Relaxed structures from a DFT study of F on O's site in SiO2 (P3221)

They can include metastable forms, forms that only their symmetry keeps from distorting, and reference structures, such as a clean host or a free molecule. Many lattices were held, and may come from another functional. Learned potentials proposed many of the starting structures, and made any amorphous part.

A supercell with the defect (1 F, 47 O and 24 Si atoms, charge -1), relaxed in r2SCAN:
72
Lattice="0 -8.5203 -5.416 0 8.5203 -5.416 9.8384 0 -5.416" pbc="T T T"
O 8.158 0.648 -13.818
O 6.304 -1.118 -13.27
O 8.733 3.141 -13.283
Si 9.708 4.27 -12.674
Si 7.307 -0.031 -12.622
O 8.776 5.414 -12.02
O 6.446 1.085 -11.843
O 8.901 -3.348 -11.746
O 8.296 -0.757 -11.591
O 5.796 3.602 -11.534
O 3.298 -0.579 -11.414
Si 8.791 -2.069 -10.791
Si 3.783 -1.99 -10.802
Si 6.254 2.267 -10.756
Si 8.71 6.5 -10.821
O 2.635 2.581 -10.309
O 7.579 -5.962 -10.156
O 5.257 -1.771 -10.182
O 7.614 2.604 -9.967
O 0.225 1.858 -9.761
O 5.101 1.814 -9.721
O 7.679 6.017 -9.672
O 2.797 -2.511 -9.637
O 7.73 -2.446 -9.624
Si 8.64 -6.475 -9.055
Si 3.617 2.077 -9.134
Si 1.313 -2.356 -8.995
Si 6.263 -2.262 -9.016
Si 6.225 6.302 -9.036
Si 8.711 2.07 -8.881
O 3.125 0.694 -8.453
O 0.797 -3.759 -8.421
O 5.75 -3.676 -8.43
O 5.647 4.924 -8.424
O 8.156 0.635 -8.346
O 3.714 3.205 -7.965
O 3.835 -5.377 -7.858
O 1.355 -1.172 -7.883
O 6.301 -1.164 -7.828
O 8.952 3.082 -7.682
Si 2.27 0 -7.268
Si 4.698 4.284 -7.28
Si 4.835 -4.268 -7.235
Si 7.243 -0.013 -7.192
Si 0.252 -4.354 -6.933
O 1.306 -7.461 -6.576
O 4.003 -3.078 -6.565
O 1.336 1.117 -6.572
O 3.816 5.436 -6.578
O 6.276 1.103 -6.545
F 1.472 -3.459 -6.139
O 3.268 -0.601 -6.14
O 0.801 3.638 -6.101
O 5.608 3.598 -6.136
O 8.189 -0.626 -6.032
Si 1.153 -6.146 -5.609
Si 3.809 -1.949 -5.436
Si 1.258 2.249 -5.419
Si 6.161 2.26 -5.429
O 5.259 -1.648 -4.782
O 2.708 2.489 -4.75
O 0.33 6.69 -4.763
O 0.323 -1.619 -4.643
O 0.232 1.757 -4.29
O 5.161 1.761 -4.262
O 2.855 -2.4 -4.209
Si 1.368 -2.254 -3.597
Si 3.72 2.007 -3.59
O 0.806 -3.665 -3.029
O 3.225 0.625 -2.926
O 1.457 -1.248 -2.335
Si 2.319 -0.025 -1.747

A supercell with the defect (1 F, 47 O and 24 Si atoms, charge -1), relaxed in HSE06:
72
Lattice="0 -8.5203 -5.416 0 8.5203 -5.416 9.8384 0 -5.416" pbc="T T T"
O 8.168 0.662 -13.809
O 6.315 -1.102 -13.282
O 8.744 3.152 -13.296
Si 9.716 4.269 -12.672
Si 7.323 -0.031 -12.624
O 8.786 5.401 -12.007
O 6.474 1.071 -11.822
O 8.899 -3.368 -11.734
O 8.312 -0.779 -11.615
O 5.813 3.584 -11.549
O 3.293 -0.594 -11.422
Si 8.786 -2.082 -10.795
Si 3.772 -1.999 -10.802
Si 6.257 2.259 -10.753
Si 8.704 6.493 -10.821
O 2.621 2.585 -10.296
O 5.235 -1.772 -10.17
O 7.562 -5.961 -10.142
O 7.596 2.607 -9.941
O 5.087 1.812 -9.741
O 7.666 6.016 -9.681
O 2.778 -2.518 -9.65
O 7.71 -2.439 -9.642
Si 8.638 -6.467 -9.058
Si 3.615 2.083 -9.136
Si 1.304 -2.35 -8.996
Si 6.255 -2.252 -9.018
Si 6.223 6.311 -9.035
Si 8.709 2.073 -8.878
O 0.788 -3.745 -8.415
O 5.755 -3.661 -8.417
O 3.13 0.707 -8.445
O 5.652 4.941 -8.41
O 8.166 0.641 -8.336
O 3.731 3.213 -7.977
O 3.852 -5.373 -7.865
O 1.365 -1.161 -7.897
O 6.305 -1.15 -7.84
O 8.969 3.081 -7.686
Si 2.28 -0.002 -7.271
Si 4.706 4.285 -7.28
Si 4.848 -4.272 -7.232
Si 7.25 -0.013 -7.194
Si 0.254 -4.354 -6.934
O 1.322 -7.456 -6.572
O 1.354 1.104 -6.558
O 3.821 5.423 -6.569
O 4.014 -3.099 -6.541
O 6.29 1.099 -6.54
O 3.278 -0.619 -6.159
F 1.466 -3.462 -6.142
O 0.806 3.621 -6.11
O 5.615 3.588 -6.147
O 8.187 -0.641 -6.042
Si 1.152 -6.144 -5.611
Si 3.807 -1.956 -5.434
Si 1.255 2.239 -5.417
Si 6.158 2.256 -5.432
O 5.247 -1.646 -4.77
O 0.314 6.695 -4.753
O 2.69 2.488 -4.728
O 0.306 -1.631 -4.636
O 0.211 -6.658 -4.363
O 0.211 1.754 -4.308
O 5.145 1.759 -4.281
O 2.842 -2.391 -4.216
Si 1.362 -2.246 -3.596
Si 3.719 2.01 -3.588
O 0.816 -3.652 -3.011
O 3.238 0.633 -2.913
O 1.456 -1.228 -2.349
Si 2.324 -0.021 -1.748

A supercell with the defect (1 F, 47 O and 24 Si atoms, charge -1), relaxed in PBEsol:
72
Lattice="0 -8.5203 -5.416 0 8.5203 -5.416 9.8384 0 -5.416" pbc="T T T"
O 8.15 0.625 -13.841
O 6.281 -1.132 -13.256
O 8.717 3.121 -13.259
Si 9.699 4.27 -12.676
Si 7.291 -0.027 -12.626
O 8.759 5.428 -12.038
O 6.421 1.109 -11.872
O 8.883 -3.332 -11.764
O 8.285 -0.728 -11.57
O 5.784 3.635 -11.509
O 3.3 -0.555 -11.398
Si 8.795 -2.056 -10.789
Si 3.788 -1.981 -10.8
Si 6.257 2.279 -10.757
Si 8.714 6.506 -10.821
O 2.655 2.581 -10.33
O 7.602 -5.947 -10.173
O 5.278 -1.76 -10.198
O 7.638 2.614 -9.989
O 0.251 1.848 -9.738
O 5.123 1.804 -9.699
O 7.696 6.006 -9.655
O 2.817 -2.516 -9.618
O 7.752 -2.452 -9.601
Si 8.646 -6.483 -9.054
Si 3.621 2.069 -9.135
Si 1.318 -2.362 -8.989
Si 6.267 -2.268 -9.014
Si 6.226 6.293 -9.038
Si 8.717 2.066 -8.881
O 3.128 0.672 -8.467
O 0.8 -3.777 -8.424
O 5.749 -3.698 -8.448
O 8.152 0.619 -8.364
O 5.645 4.901 -8.439
O 3.694 3.194 -7.95
O 1.337 -1.178 -7.865
O 3.818 -5.391 -7.84
O 6.285 -1.176 -7.808
O 8.936 3.076 -7.665
Si 2.261 0.004 -7.266
Si 4.688 4.283 -7.28
Si 4.823 -4.265 -7.238
Si 7.237 -0.013 -7.191
Si 0.242 -4.353 -6.928
O 1.284 -7.458 -6.594
O 3.98 -3.053 -6.602
O 1.317 1.138 -6.593
O 6.26 1.115 -6.56
O 3.8 5.451 -6.592
F 1.465 -3.466 -6.115
O 3.259 -0.573 -6.115
O 5.603 3.617 -6.116
O 0.801 3.667 -6.083
O 8.19 -0.605 -6.015
Si 1.154 -6.141 -5.61
Si 3.809 -1.941 -5.439
Si 1.265 2.261 -5.42
Si 6.167 2.267 -5.426
O 5.276 -1.644 -4.801
O 2.734 2.499 -4.772
O 0.349 6.693 -4.775
O 0.339 -1.592 -4.652
O 0.257 1.751 -4.271
O 2.874 -2.415 -4.196
O 5.186 1.749 -4.239
Si 1.37 -2.264 -3.601
Si 3.725 1.998 -3.59
O 0.794 -3.688 -3.056
O 3.218 0.602 -2.946
O 1.45 -1.276 -2.313
Si 2.311 -0.03 -1.747

A supercell with the defect (1 F, 47 O and 24 Si atoms, charge -1), relaxed in RPBE:
72
Lattice="0 -8.5203 -5.416 0 8.5203 -5.416 9.8384 0 -5.416" pbc="T T T"
O 8.14 0.601 -13.853
O 6.27 -1.159 -13.228
O 8.708 3.104 -13.239
Si 9.692 4.269 -12.673
Si 7.272 -0.027 -12.623
O 8.742 5.432 -12.043
O 6.377 1.124 -11.907
O 8.862 -3.304 -11.787
O 8.27 -0.688 -11.536
O 5.78 3.661 -11.491
O 3.301 -0.539 -11.389
Si 3.792 -1.974 -10.801
Si 8.791 -2.038 -10.787
Si 6.254 2.284 -10.767
Si 8.716 6.512 -10.818
O 2.663 2.591 -10.338
O 7.626 -5.941 -10.184
O 5.292 -1.75 -10.211
O 7.661 2.602 -10.029
O 0.266 1.824 -9.719
O 5.137 1.801 -9.685
O 2.83 -2.522 -9.607
O 7.765 -2.46 -9.584
O 7.716 5.996 -9.635
Si 3.623 2.064 -9.134
Si 8.651 -6.498 -9.048
Si 1.319 -2.365 -8.99
Si 6.269 -2.271 -9.014
Si 6.234 6.276 -9.029
Si 8.719 2.056 -8.892
O 5.749 -3.712 -8.461
O 3.132 0.652 -8.481
O 0.792 -3.789 -8.438
O 8.155 0.599 -8.382
O 5.65 4.871 -8.449
O 1.325 -1.183 -7.853
O 3.682 3.179 -7.93
O 3.809 -5.398 -7.829
O 6.266 -1.179 -7.801
O 8.893 3.077 -7.67
Si 2.258 0.006 -7.265
Si 4.685 4.279 -7.274
Si 4.818 -4.259 -7.238
Si 7.23 -0.01 -7.196
Si 0.216 -4.357 -6.933
O 1.272 -7.451 -6.611
O 3.976 -3.031 -6.616
O 6.251 1.134 -6.58
O 1.306 1.151 -6.607
O 3.789 5.459 -6.603
F 1.459 -3.484 -6.113
O 3.262 -0.55 -6.1
O 5.606 3.639 -6.092
O 0.806 3.686 -6.07
O 8.183 -0.59 -6.004
Si 1.146 -6.142 -5.606
Si 3.817 -1.929 -5.434
Si 1.276 2.269 -5.419
Si 6.177 2.275 -5.424
O 5.294 -1.638 -4.799
O 2.761 2.506 -4.789
O 0.363 6.708 -4.787
O 0.347 -1.575 -4.657
O 0.285 1.747 -4.252
O 2.884 -2.418 -4.187
O 5.211 1.738 -4.223
Si 1.37 -2.266 -3.6
Si 3.737 1.993 -3.591
O 0.786 -3.7 -3.067
O 3.221 0.587 -2.96
O 1.437 -1.283 -2.3
Si 2.307 -0.03 -1.75
